Relaxed structures from a DFT study of interstitial H near the interface of amorphous HfO2 on monolayer WSe2

They can include metastable forms and reference structures, such as a clean host or a free molecule. Learned potentials proposed many of the starting structures, and made any amorphous part.

A periodic cell (H9Hf50O104Se32W16, charge +1), relaxed in r2SCAN+rVV10:
211
Lattice="13.1978 0 0 0 11.4296 0 0 0 20.1295" pbc="T T T"
Se 6.98 3.496 1.537
Se 10.326 3.494 1.548
Se 8.65 6.382 1.532
Se 2.022 0.627 1.616
Se 8.665 0.642 1.554
Se 11.96 0.644 1.583
Se 5.32 0.666 1.603
Se 0.388 3.496 1.578
Se 3.654 3.471 1.6
Se 11.967 6.349 1.58
Se 2.025 6.369 1.603
Se 5.293 6.361 1.559
Se 0.393 9.217 1.591
Se 7.009 9.246 1.561
Se 10.32 9.228 1.566
Se 3.652 9.259 1.612
W 11.938 2.547 3.25
W 5.34 2.576 3.248
W 8.659 2.562 3.199
W 3.664 5.394 3.238
W 6.993 5.414 3.184
W 10.299 5.403 3.208
W 5.333 8.291 3.206
W 8.655 8.282 3.213
W 11.944 8.254 3.247
W 7.007 11.142 3.231
W 10.309 11.124 3.241
W 2.013 2.533 3.269
W 0.378 5.396 3.257
W 2.035 8.274 3.271
W 0.383 11.111 3.281
W 3.682 11.134 3.289
Se 5.341 6.37 4.832
Se 5.378 0.683 4.934
Se 8.658 0.668 4.881
Se 11.93 0.651 4.931
Se 0.366 3.505 4.931
Se 3.658 3.5 4.905
Se 7.03 3.528 4.856
Se 10.279 3.517 4.891
Se 11.919 6.349 4.917
Se 2.018 6.355 4.907
Se 8.638 6.361 4.85
Se 0.379 9.202 4.941
Se 3.708 9.21 4.927
Se 6.996 9.222 4.879
Se 10.29 9.215 4.908
Se 2.026 0.637 4.956
H 2.912 5.714 7.036
H 5.872 6.644 7.034
O 5.34 3.473 7.226
H 8.492 7.062 7.302
H 8.474 1.074 7.351
H 0.367 0.362 7.5
O 3.536 6.046 7.696
O 0.119 10.869 7.678
O 0.952 2.116 7.766
O 10.987 2.471 7.896
O 6.164 6.297 7.892
Hf 5.849 1.754 7.983
O 8.401 7.747 7.981
O 2.909 9.385 8.088
O 4.006 0.979 8.202
O 8.068 1.33 8.2
O 13.103 5.058 8.503
O 1.046 7.705 8.502
Hf 12.708 3.18 8.63
Hf 4.991 4.731 8.739
O 11.933 8.679 8.89
O 6.062 11.228 8.921
O 10.685 6.414 9.012
Hf 3.002 7.559 9.034
Hf 2.392 1.896 9.081
Hf 0.657 9.684 9.095
Hf 4.103 10.472 9.244
O 3.23 3.761 9.256
Hf 10.018 8.278 9.291
O 5.078 8.574 9.285
Hf 10.033 2.048 9.518
Hf 12.738 6.733 9.531
Hf 6.843 7.483 9.468
O 5.869 2.864 9.62
O 8.803 3.773 9.593
O 2.103 11.365 9.673
O 8.121 9.21 9.842
O 9.895 11.257 9.792
Hf 7.813 11.207 9.897
O 0.863 2.952 10.249
O 6.484 5.44 10.184
O 4.099 6.128 10.174
O 11.828 1.343 10.343
O 11.306 3.643 10.376
O 2.323 9.033 10.517
Hf 9.921 5.216 10.589
O 1.621 6.285 10.584
O 8.782 7.034 10.712
O 8.329 1.515 10.917
O 13.141 10.625 10.907
Hf 7.289 3.388 10.991
Hf 2.299 4.45 10.997
O 3.098 1.827 11.122
O 13.126 8.078 11.151
O 10.486 8.977 11.203
O 4.271 10.738 11.334
O 11.588 6.103 11.369
Hf 11.241 11.065 11.416
O 6.382 7.845 11.562
O 7.076 10.516 11.672
Hf 1.806 11.175 11.748
Hf 12.661 2.68 11.86
Hf 5.21 6.078 11.889
O 8.848 4.366 12.103
Hf 1.727 7.822 12.072
Hf 8.449 8.74 12.079
O 6.325 1.923 12.278
O 3.739 4.683 12.35
O 0.865 4.284 12.406
O 3.808 7.814 12.442
Hf 4.434 1.282 12.451
O 6.315 4.459 12.525
Hf 11.703 7.673 12.642
Hf 5.254 9.357 12.597
O 0.789 1.293 12.683
O 11.269 1.245 12.763
O 9.353 10.671 12.882
O 1.427 9.618 13.057
Hf 7.647 0.514 13.157
O 2.996 0.195 13.392
O 11.814 3.723 13.401
O 9.751 8.059 13.503
O 11.898 9.631 13.508
O 0.451 7.201 13.585
O 5.613 11.292 13.605
O 8.566 2.248 13.745
O 7.118 8.922 13.695
Hf 7.845 4.227 13.922
O 3.732 2.517 13.966
O 5.2 6.318 14.044
O 7.982 6.228 14.097
O 11.467 6.219 14.15
Hf 0.073 5.105 14.195
Hf 10.535 2.412 14.267
Hf 4.28 4.395 14.441
Hf 1.926 1.591 14.48
O 2.631 5.609 14.578
O 4.741 9.011 14.617
Hf 10.251 10.038 14.794
O 0.732 3.184 14.872
Hf 0.411 9.548 14.854
O 6.238 3.887 15.074
O 9.598 4.246 15.129
Hf 6.621 7.528 15.097
O 7.686 11.331 15.11
Hf 9.764 6.483 15.167
O 10.186 0.659 15.298
Hf 3.43 7.31 15.262
O 1.284 11.285 15.41
Hf 5.606 10.725 15.56
O 1.91 8.56 15.761
O 10.207 8.334 15.934
O 12.008 10.35 15.892
O 11.508 2.579 16.103
O 13.112 5.206 16.219
O 7.946 6.849 16.439
O 5.143 7.084 16.386
O 2.323 2.078 16.485
O 4.217 4.008 16.53
O 6.056 1.117 16.635
O 6.639 9.322 16.579
O 4.002 11.048 16.815
Hf 8.329 0.739 16.934
O 8.129 2.82 16.862
Hf 0.224 3.221 16.922
Hf 11.414 0.533 17.118
Hf 6.198 3.384 17.066
O 10.183 5.801 17.095
O 2.887 6.609 17.073
O 12.73 7.959 17.081
O 9.674 10.552 17.101
Hf 10.08 3.691 17.272
Hf 1.954 0.141 17.415
O 0.098 1.168 17.577
Hf 10.818 8.81 17.836
Hf 1.58 7.987 17.855
O 9.975 1.636 17.984
O 6.444 5.129 18.027
Hf 3.212 3.117 18.094
Hf 12.326 6.076 18.052
O 11.871 4.031 18.206
Hf 4.703 6.473 18.218
Hf 8.164 6.414 18.325
O 1.375 9.945 18.317
Hf 5.08 0.495 18.42
O 1.408 3.745 18.393
O 7.328 0.011 18.519
Hf 7.042 9.397 18.549
O 8.827 8.365 18.593
O 11.777 10.478 18.649
O 5.227 2.574 18.654
O 3.116 1.12 18.792
H 12.73 10.357 18.843
O 8.981 4.538 18.925
O 6.425 7.468 18.902
O 3.559 8.067 18.925
O 0.797 6.575 18.968
O 11.114 7.286 19.046
O 3.601 4.977 19.141
H 2.68 5.293 19.249
H 4.043 8.898 19.166
O 5.241 10.091 19.171
H 8.447 3.957 19.485

A periodic cell (H9Hf50O104Se32W16, charge -1), relaxed in r2SCAN+rVV10:
211
Lattice="13.1978 0 0 0 11.4296 0 0 0 20.1295" pbc="T T T"
Se 6.993 3.515 1.535
Se 10.333 3.503 1.548
Se 11.974 6.349 1.537
Se 8.66 6.423 1.546
Se 2.024 0.646 1.63
Se 8.681 0.641 1.577
Se 5.336 0.679 1.612
Se 11.949 0.65 1.615
Se 0.395 3.497 1.586
Se 3.663 3.479 1.606
Se 2.033 6.382 1.595
Se 5.303 6.382 1.555
Se 0.407 9.241 1.569
Se 3.663 9.284 1.61
Se 7.041 9.265 1.586
Se 10.307 9.263 1.565
W 8.663 2.576 3.195
W 0.377 5.413 3.241
W 3.673 5.408 3.232
W 6.996 5.434 3.181
W 10.324 5.423 3.195
W 5.335 8.312 3.202
W 11.938 8.257 3.17
W 2.023 2.551 3.282
W 5.353 2.594 3.252
W 11.938 2.566 3.26
W 2.041 8.294 3.257
W 8.694 8.337 3.271
W 0.386 11.117 3.286
W 10.294 11.113 3.297
W 3.69 11.151 3.295
W 7.02 11.164 3.257
Se 5.347 6.392 4.827
Se 5.381 0.705 4.945
Se 8.653 0.694 4.927
Se 11.941 0.67 4.948
Se 0.369 3.534 4.933
Se 3.677 3.522 4.916
Se 10.278 3.543 4.887
Se 7.045 3.551 4.855
Se 2.02 6.372 4.89
Se 8.653 6.368 4.851
Se 11.92 6.397 4.895
Se 0.345 9.191 4.913
Se 3.706 9.224 4.93
Se 6.995 9.249 4.909
Se 2.029 0.648 4.96
Se 10.208 9.29 5.079
H 9.063 10.023 6.209
H 5.824 6.648 7.037
H 2.861 5.768 7.091
O 5.442 3.436 7.261
H 8.483 6.985 7.315
H 0.371 0.368 7.519
O 3.531 6.097 7.707
O 0.134 10.875 7.717
O 0.953 2.093 7.768
O 10.988 2.506 7.825
O 6.128 6.3 7.891
O 8.399 7.661 8.004
Hf 5.969 1.719 8.063
O 2.819 9.392 8.191
O 4.028 0.966 8.272
O 7.973 1.364 8.453
O 13.109 5.049 8.502
O 1.048 7.678 8.548
Hf 12.699 3.173 8.616
Hf 4.995 4.699 8.721
O 11.944 8.652 8.903
O 6.032 11.139 8.925
O 10.691 6.403 9.029
Hf 2.402 1.893 9.078
O 3.172 3.8 9.143
Hf 2.998 7.524 9.113
Hf 0.662 9.662 9.104
Hf 9.93 2.017 9.347
Hf 10.012 8.273 9.279
O 5.012 8.53 9.331
Hf 4.082 10.482 9.277
Hf 6.835 7.465 9.468
O 8.778 3.745 9.597
Hf 12.739 6.704 9.558
O 5.815 2.891 9.691
O 9.877 11.206 9.713
O 8.109 9.186 9.831
O 2.101 11.403 9.799
Hf 7.815 11.217 9.854
O 0.844 2.918 10.235
O 6.498 5.46 10.184
O 4.09 6.055 10.21
O 11.756 1.334 10.274
O 11.304 3.642 10.327
Hf 9.924 5.188 10.589
O 1.646 6.247 10.609
O 2.258 9.046 10.625
O 8.791 7.025 10.719
O 13.057 10.576 10.927
Hf 7.299 3.321 11.007
Hf 2.358 4.364 10.999
O 8.379 1.443 11.082
O 3.182 2.109 11.118
O 13.123 8.025 11.195
O 10.489 8.971 11.202
O 4.291 10.763 11.345
Hf 11.161 11.101 11.341
O 11.573 6.066 11.398
O 6.39 7.835 11.575
O 7.07 10.49 11.671
Hf 12.635 2.645 11.805
Hf 1.698 10.997 11.828
Hf 5.233 6.061 11.893
O 8.853 4.343 12.109
Hf 1.724 7.742 12.132
Hf 8.448 8.734 12.054
O 6.285 1.902 12.286
Hf 4.385 1.28 12.418
O 0.875 4.234 12.382
O 3.756 4.682 12.385
O 6.328 4.431 12.519
O 3.822 7.804 12.456
Hf 5.279 9.362 12.596
O 0.759 1.243 12.656
O 11.256 1.237 12.739
Hf 11.695 7.654 12.655
O 9.375 10.662 12.867
Hf 7.64 0.515 13.108
O 1.359 9.497 13.165
O 11.78 3.709 13.339
O 2.949 0.159 13.355
O 9.737 8.041 13.493
O 0.442 7.086 13.599
O 5.608 11.287 13.614
O 7.148 8.928 13.697
O 11.904 9.522 13.671
O 8.555 2.245 13.786
Hf 7.85 4.221 13.924
O 3.693 2.471 13.983
Hf 0.033 5.046 14.13
O 7.978 6.223 14.092
O 5.231 6.303 14.062
Hf 10.53 2.4 14.248
O 11.441 6.193 14.152
Hf 4.283 4.352 14.428
Hf 1.875 1.529 14.463
O 2.68 5.588 14.598
O 4.801 8.994 14.625
O 0.689 3.125 14.834
Hf 10.22 10.038 14.781
O 6.242 3.875 15.073
O 9.605 4.256 15.131
Hf 6.641 7.533 15.09
Hf 0.332 9.398 15.064
O 7.714 11.339 15.098
Hf 9.751 6.491 15.155
O 10.227 0.654 15.291
Hf 3.5 7.282 15.263
O 1.217 11.24 15.442
Hf 5.637 10.726 15.558
O 2.06 8.589 15.772
O 10.157 8.35 15.931
O 11.924 10.309 16.03
O 11.507 2.599 16.094
O 13.156 5.188 16.152
O 7.952 6.828 16.442
O 5.197 7.098 16.413
O 2.29 2.081 16.473
O 4.226 3.976 16.526
O 6.074 1.131 16.625
O 6.685 9.345 16.597
O 12.892 8.017 16.814
O 4.016 11.069 16.801
Hf 8.308 0.777 16.925
O 8.133 2.861 16.859
Hf 0.246 3.218 16.896
Hf 11.403 0.581 17.136
Hf 6.202 3.4 17.073
O 10.222 5.834 17.08
O 2.955 6.583 17.085
O 9.61 10.604 17.148
Hf 10.097 3.727 17.256
Hf 1.952 0.149 17.406
O 0.088 1.19 17.597
Hf 1.685 8.008 17.832
Hf 10.81 8.912 17.787
Hf 12.375 6.12 17.903
O 9.966 1.686 17.984
O 6.449 5.141 18.047
Hf 3.218 3.119 18.088
O 11.906 4.094 18.163
Hf 4.742 6.486 18.243
Hf 8.169 6.436 18.334
O 1.39 9.953 18.302
Hf 5.09 0.502 18.416
O 1.425 3.778 18.362
O 7.316 0.063 18.529
O 8.878 8.37 18.58
Hf 7.098 9.44 18.565
O 5.237 2.577 18.651
O 11.723 10.558 18.704
O 3.122 1.129 18.781
O 9.013 4.578 18.914
O 0.806 6.617 18.873
O 11.28 7.416 18.922
O 6.467 7.504 18.904
O 3.607 8.098 18.919
H 12.652 10.447 18.974
O 3.638 4.968 19.139
O 5.268 10.091 19.149
H 4.106 8.928 19.156
H 2.721 5.286 19.262
H 8.523 4.002 19.517

A periodic cell (H9Hf50O104Se32W16, charge -1), relaxed in r2SCAN+rVV10:
211
Lattice="13.1978 0 0 0 11.4296 0 0 0 20.1295" pbc="T T T"
Se 5.21 0.612 1.536
Se 8.548 0.593 1.518
Se 6.874 3.433 1.499
Se 10.205 3.431 1.537
Se 5.181 6.304 1.517
Se 8.545 6.328 1.502
Se 6.905 9.192 1.532
Se 10.205 9.168 1.534
Se 1.88 0.585 1.553
Se 11.837 0.599 1.553
Se 0.265 3.441 1.555
Se 3.538 3.413 1.564
Se 1.907 6.296 1.57
Se 11.846 6.288 1.55
Se 0.269 9.153 1.552
Se 3.531 9.177 1.55
W 6.878 5.356 3.136
W 1.898 2.477 3.233
W 5.226 2.507 3.206
W 8.532 2.494 3.184
W 11.822 2.489 3.231
W 0.264 5.338 3.231
W 3.553 5.333 3.204
W 10.182 5.346 3.187
W 1.918 8.208 3.225
W 5.216 8.231 3.161
W 8.543 8.224 3.185
W 11.826 8.196 3.214
W 0.262 11.056 3.235
W 3.547 11.066 3.191
W 6.887 11.094 3.193
W 10.186 11.069 3.197
Se 5.205 0.589 4.844
Se 6.896 3.475 4.825
Se 5.233 6.311 4.795
Se 8.512 6.3 4.822
Se 6.872 9.172 4.84
Se 1.921 0.57 4.898
Se 8.538 0.598 4.862
Se 11.81 0.584 4.899
Se 0.258 3.444 4.905
Se 3.559 3.434 4.879
Se 10.155 3.454 4.872
Se 1.915 6.296 4.88
Se 11.804 6.294 4.889
Se 0.267 9.147 4.898
Se 3.588 9.164 4.87
Se 10.173 9.165 4.875
H 6.861 1.489 6.368
H 5.823 6.721 7.033
H 2.831 5.772 7.178
O 5.371 3.469 7.274
H 8.542 7.063 7.325
H 0.424 0.4 7.526
O 3.545 6.152 7.708
O 0.183 10.903 7.7
O 1.009 2.133 7.771
O 11.055 2.533 7.848
O 6.158 6.368 7.87
Hf 6.046 1.735 8.033
O 8.461 7.75 8.002
O 2.875 9.428 8.2
O 4.075 0.982 8.267
O 13.164 5.098 8.487
O 8.069 1.414 8.6
Hf 12.763 3.22 8.633
O 1.091 7.725 8.559
Hf 5.046 4.737 8.72
O 11.989 8.688 8.926
O 6.098 11.177 8.955
Hf 2.469 1.932 9.075
O 10.743 6.431 9.057
Hf 3.038 7.565 9.133
Hf 0.706 9.706 9.112
O 3.211 3.84 9.152
Hf 10.064 8.296 9.33
O 5.046 8.557 9.349
Hf 4.132 10.532 9.28
Hf 9.999 2.045 9.376
Hf 6.872 7.529 9.468
O 8.862 3.782 9.635
Hf 12.794 6.737 9.577
O 5.928 3.041 9.693
O 2.144 0.008 9.795
O 9.939 11.226 9.752
O 8.168 9.226 9.869
Hf 7.872 11.264 9.914
O 0.903 2.961 10.247
O 6.539 5.601 10.176
O 4.084 6.053 10.244
O 11.812 1.365 10.315
O 11.387 3.687 10.346
Hf 9.985 5.22 10.63
O 1.657 6.285 10.623
O 2.294 9.081 10.637
O 8.859 7.06 10.755
O 13.112 10.613 10.935
Hf 7.38 3.312 11.022
Hf 2.421 4.416 11
O 3.235 2.124 11.117
O 8.464 1.457 11.182
O 13.158 8.069 11.216
O 10.542 9.004 11.242
O 11.642 6.098 11.426
O 4.319 10.798 11.357
Hf 11.22 11.13 11.378
O 6.428 7.887 11.59
O 7.099 10.52 11.709
Hf 12.692 2.688 11.822
Hf 1.757 11.034 11.828
Hf 5.287 6.091 11.885
Hf 1.754 7.783 12.147
Hf 8.483 8.764 12.08
O 8.943 4.358 12.152
O 6.324 1.922 12.29
Hf 4.423 1.317 12.437
O 0.931 4.277 12.398
O 3.827 4.683 12.396
O 6.415 4.472 12.485
O 3.853 7.835 12.467
Hf 5.312 9.398 12.604
O 0.811 1.277 12.665
Hf 11.733 7.69 12.674
O 11.308 1.268 12.773
O 9.406 10.687 12.897
Hf 7.679 0.546 13.139
O 1.399 9.542 13.173
O 2.993 0.186 13.374
O 11.833 3.741 13.367
O 9.776 8.074 13.523
O 0.473 7.155 13.638
O 5.641 11.322 13.635
O 7.18 8.957 13.722
O 11.935 9.574 13.672
O 8.578 2.275 13.839
Hf 7.881 4.253 13.93
O 3.721 2.499 14.005
Hf 0.088 5.083 14.143
O 5.263 6.32 14.057
O 8.016 6.254 14.094
O 11.483 6.225 14.174
Hf 10.566 2.43 14.259
Hf 4.289 4.388 14.438
Hf 1.908 1.55 14.474
O 2.683 5.632 14.574
O 4.824 9.022 14.629
Hf 10.251 10.061 14.795
O 0.738 3.159 14.851
O 6.253 3.897 15.062
Hf 6.667 7.549 15.088
Hf 0.362 9.42 15.059
O 7.744 11.351 15.13
O 9.64 4.291 15.154
Hf 9.786 6.517 15.164
Hf 3.52 7.32 15.249
O 10.249 0.679 15.313
O 1.24 11.264 15.452
Hf 5.664 10.746 15.565
O 2.095 8.631 15.782
O 10.178 8.375 15.953
O 11.953 10.326 16.044
O 11.539 2.618 16.107
O 13.19 5.209 16.169
O 7.972 6.839 16.443
O 5.211 7.111 16.4
O 2.316 2.095 16.493
O 4.237 4.01 16.541
O 6.094 1.158 16.634
O 6.705 9.342 16.591
O 12.923 8.03 16.817
O 4.039 11.089 16.807
Hf 8.336 0.799 16.94
O 8.154 2.882 16.873
Hf 0.272 3.239 16.906
Hf 11.428 0.599 17.149
Hf 6.213 3.4 17.057
O 10.241 5.865 17.107
O 2.964 6.593 17.061
O 9.638 10.629 17.183
Hf 10.122 3.75 17.26
Hf 1.971 0.16 17.414
O 0.113 1.206 17.61
Hf 1.707 8.023 17.825
Hf 10.825 8.932 17.805
Hf 12.397 6.146 17.906
O 9.995 1.712 18
O 6.468 5.14 18.043
Hf 3.235 3.127 18.103
O 11.927 4.121 18.172
Hf 4.752 6.477 18.217
Hf 8.18 6.436 18.329
O 1.413 9.965 18.323
Hf 5.106 0.513 18.423
O 1.438 3.776 18.392
O 7.325 0.06 18.529
Hf 7.103 9.434 18.547
O 8.889 8.374 18.6
O 5.251 2.591 18.653
O 11.764 10.568 18.716
O 3.139 1.135 18.797
O 9.027 4.582 18.92
O 0.833 6.629 18.876
O 11.321 7.449 18.945
O 6.472 7.5 18.895
O 3.635 8.099 18.891
H 12.704 10.442 18.942
O 3.632 4.987 19.139
H 4.143 8.93 19.118
O 5.274 10.087 19.136
H 2.71 5.302 19.234
H 8.505 3.986 19.474

A periodic cell (H9Hf50O104Se32W16, charge -1), relaxed in r2SCAN+rVV10:
211
Lattice="13.1978 0 0 0 11.4296 0 0 0 20.1295" pbc="T T T"
Se 8.683 0.648 1.543
Se 7 3.499 1.532
Se 10.345 3.495 1.542
Se 8.668 6.391 1.521
Se 10.336 9.239 1.547
Se 2.043 0.639 1.617
Se 5.34 0.672 1.6
Se 11.979 0.653 1.583
Se 0.411 3.499 1.576
Se 3.676 3.476 1.599
Se 2.046 6.377 1.589
Se 5.312 6.369 1.552
Se 11.982 6.357 1.556
Se 0.417 9.23 1.58
Se 3.675 9.269 1.609
Se 7.029 9.256 1.555
W 5.362 2.582 3.246
W 8.678 2.56 3.194
W 11.959 2.555 3.247
W 0.398 5.408 3.241
W 3.681 5.402 3.232
W 7.014 5.42 3.174
W 10.318 5.411 3.193
W 5.355 8.298 3.201
W 8.679 8.29 3.202
W 11.961 8.263 3.223
W 10.32 11.131 3.233
W 7.033 11.152 3.227
W 2.037 2.543 3.272
W 2.054 8.279 3.261
W 0.403 11.12 3.277
W 3.703 11.142 3.287
Se 5.361 6.374 4.824
Se 8.66 6.369 4.841
Se 5.399 0.685 4.927
Se 8.677 0.673 4.894
Se 11.944 0.655 4.928
Se 0.386 3.52 4.926
Se 3.689 3.512 4.912
Se 7.053 3.537 4.851
Se 10.296 3.525 4.882
Se 2.037 6.362 4.901
Se 11.937 6.361 4.898
Se 0.392 9.205 4.929
Se 3.727 9.214 4.925
Se 7.023 9.229 4.875
Se 10.316 9.219 4.889
Se 2.045 0.645 4.957
H 5.645 6.74 7.093
O 5.448 3.445 7.261
H 2.66 5.623 7.361
H 0.376 0.389 7.532
H 8.451 6.703 7.484
O 3.448 6.063 7.709
H 9.723 9.578 7.721
O 0.161 10.88 7.675
O 0.928 2.114 7.778
O 10.972 2.507 7.856
O 5.987 6.35 7.909
Hf 5.959 1.731 8.099
O 8.347 7.429 8.107
O 2.814 9.401 8.179
O 4.008 0.984 8.264
O 7.962 1.369 8.454
O 13.094 5.07 8.492
Hf 12.676 3.199 8.645
O 1.054 7.677 8.552
Hf 4.956 4.703 8.724
O 12.001 8.663 8.923
O 6.018 11.141 8.909
O 10.682 6.443 9.003
Hf 2.382 1.901 9.086
O 3.14 3.811 9.141
Hf 2.988 7.538 9.132
Hf 0.66 9.672 9.089
Hf 10.008 8.399 9.151
Hf 4.07 10.49 9.274
Hf 9.932 2.042 9.406
O 4.974 8.546 9.354
Hf 6.813 7.446 9.501
O 8.755 3.772 9.593
Hf 12.697 6.736 9.561
O 5.774 2.891 9.71
O 8.07 9.17 9.829
Hf 7.819 11.206 9.833
O 9.871 11.273 9.82
O 2.093 11.412 9.789
O 6.463 5.446 10.174
O 4.059 6.046 10.229
O 11.769 1.362 10.318
O 0.833 2.948 10.252
O 11.277 3.666 10.341
Hf 9.88 5.264 10.553
O 1.631 6.266 10.63
O 2.249 9.053 10.626
O 8.716 7.003 10.813
O 13.065 10.589 10.921
Hf 7.282 3.351 11.006
Hf 2.337 4.387 11.007
O 8.32 1.47 11.081
O 3.161 2.109 11.119
O 13.102 8.035 11.216
O 10.463 9.005 11.189
O 4.272 10.783 11.344
O 11.54 6.086 11.395
Hf 11.168 11.099 11.389
O 6.337 7.841 11.588
O 7.065 10.505 11.658
Hf 12.614 2.673 11.82
Hf 1.693 11.021 11.818
Hf 5.204 6.068 11.905
Hf 8.443 8.73 12.029
O 8.845 4.334 12.105
Hf 1.695 7.759 12.141
O 6.264 1.948 12.324
Hf 4.375 1.298 12.421
O 0.858 4.271 12.397
O 3.74 4.675 12.399
O 6.321 4.467 12.525
O 3.787 7.81 12.487
Hf 11.659 7.676 12.641
Hf 5.259 9.374 12.586
O 0.752 1.267 12.662
O 11.256 1.253 12.777
O 9.37 10.698 12.886
Hf 7.628 0.536 13.091
O 1.347 9.529 13.165
O 2.941 0.175 13.361
O 11.77 3.729 13.37
O 9.723 8.078 13.51
O 0.42 7.136 13.637
O 11.884 9.568 13.642
O 5.6 11.3 13.6
O 7.129 8.941 13.686
O 8.55 2.252 13.807
Hf 7.85 4.232 13.91
O 3.679 2.48 13.996
Hf 0.02 5.072 14.142
O 7.975 6.235 14.09
O 5.212 6.312 14.068
O 11.424 6.215 14.152
Hf 10.52 2.411 14.266
Hf 4.269 4.362 14.434
Hf 1.861 1.541 14.459
O 2.664 5.601 14.604
O 4.784 9.012 14.62
O 0.689 3.15 14.848
Hf 10.204 10.051 14.77
Hf 0.32 9.411 15.036
O 6.235 3.888 15.071
Hf 6.627 7.545 15.069
O 7.701 11.343 15.095
O 9.595 4.273 15.15
Hf 9.739 6.507 15.156
Hf 3.483 7.302 15.25
O 10.19 0.669 15.332
O 1.206 11.25 15.442
Hf 5.634 10.74 15.537
O 2.036 8.603 15.779
O 10.148 8.365 15.936
O 11.914 10.324 16.017
O 11.504 2.605 16.111
O 13.136 5.203 16.169
O 7.935 6.853 16.433
O 5.18 7.123 16.403
O 2.28 2.087 16.483
O 4.216 3.989 16.533
O 6.067 1.147 16.614
O 6.678 9.35 16.576
O 12.864 8.028 16.844
O 4.011 11.076 16.794
Hf 8.312 0.784 16.91
O 8.129 2.865 16.875
Hf 0.239 3.229 16.902
Hf 11.396 0.583 17.15
Hf 6.195 3.399 17.06
O 10.191 5.853 17.104
O 2.94 6.598 17.08
O 9.604 10.607 17.194
Hf 10.089 3.734 17.265
Hf 1.946 0.152 17.399
O 0.084 1.196 17.606
Hf 1.671 8.018 17.831
Hf 10.812 8.914 17.786
Hf 12.363 6.133 17.921
O 9.966 1.697 18.002
O 6.443 5.143 18.039
Hf 3.211 3.119 18.087
O 11.893 4.108 18.181
Hf 4.733 6.49 18.221
Hf 8.164 6.436 18.312
O 1.386 9.963 18.322
Hf 5.087 0.503 18.398
O 1.418 3.78 18.376
O 7.305 0.065 18.515
Hf 7.096 9.44 18.526
O 8.87 8.367 18.597
O 5.231 2.578 18.651
O 11.752 10.548 18.704
O 3.118 1.128 18.783
O 8.995 4.575 18.929
O 0.8 6.625 18.888
O 6.456 7.508 18.895
O 3.599 8.097 18.927
H 12.699 10.423 18.909
O 11.271 7.425 18.951
O 3.628 4.979 19.14
H 4.107 8.928 19.144
O 5.271 10.095 19.148
H 2.705 5.294 19.229
H 8.459 3.986 19.476
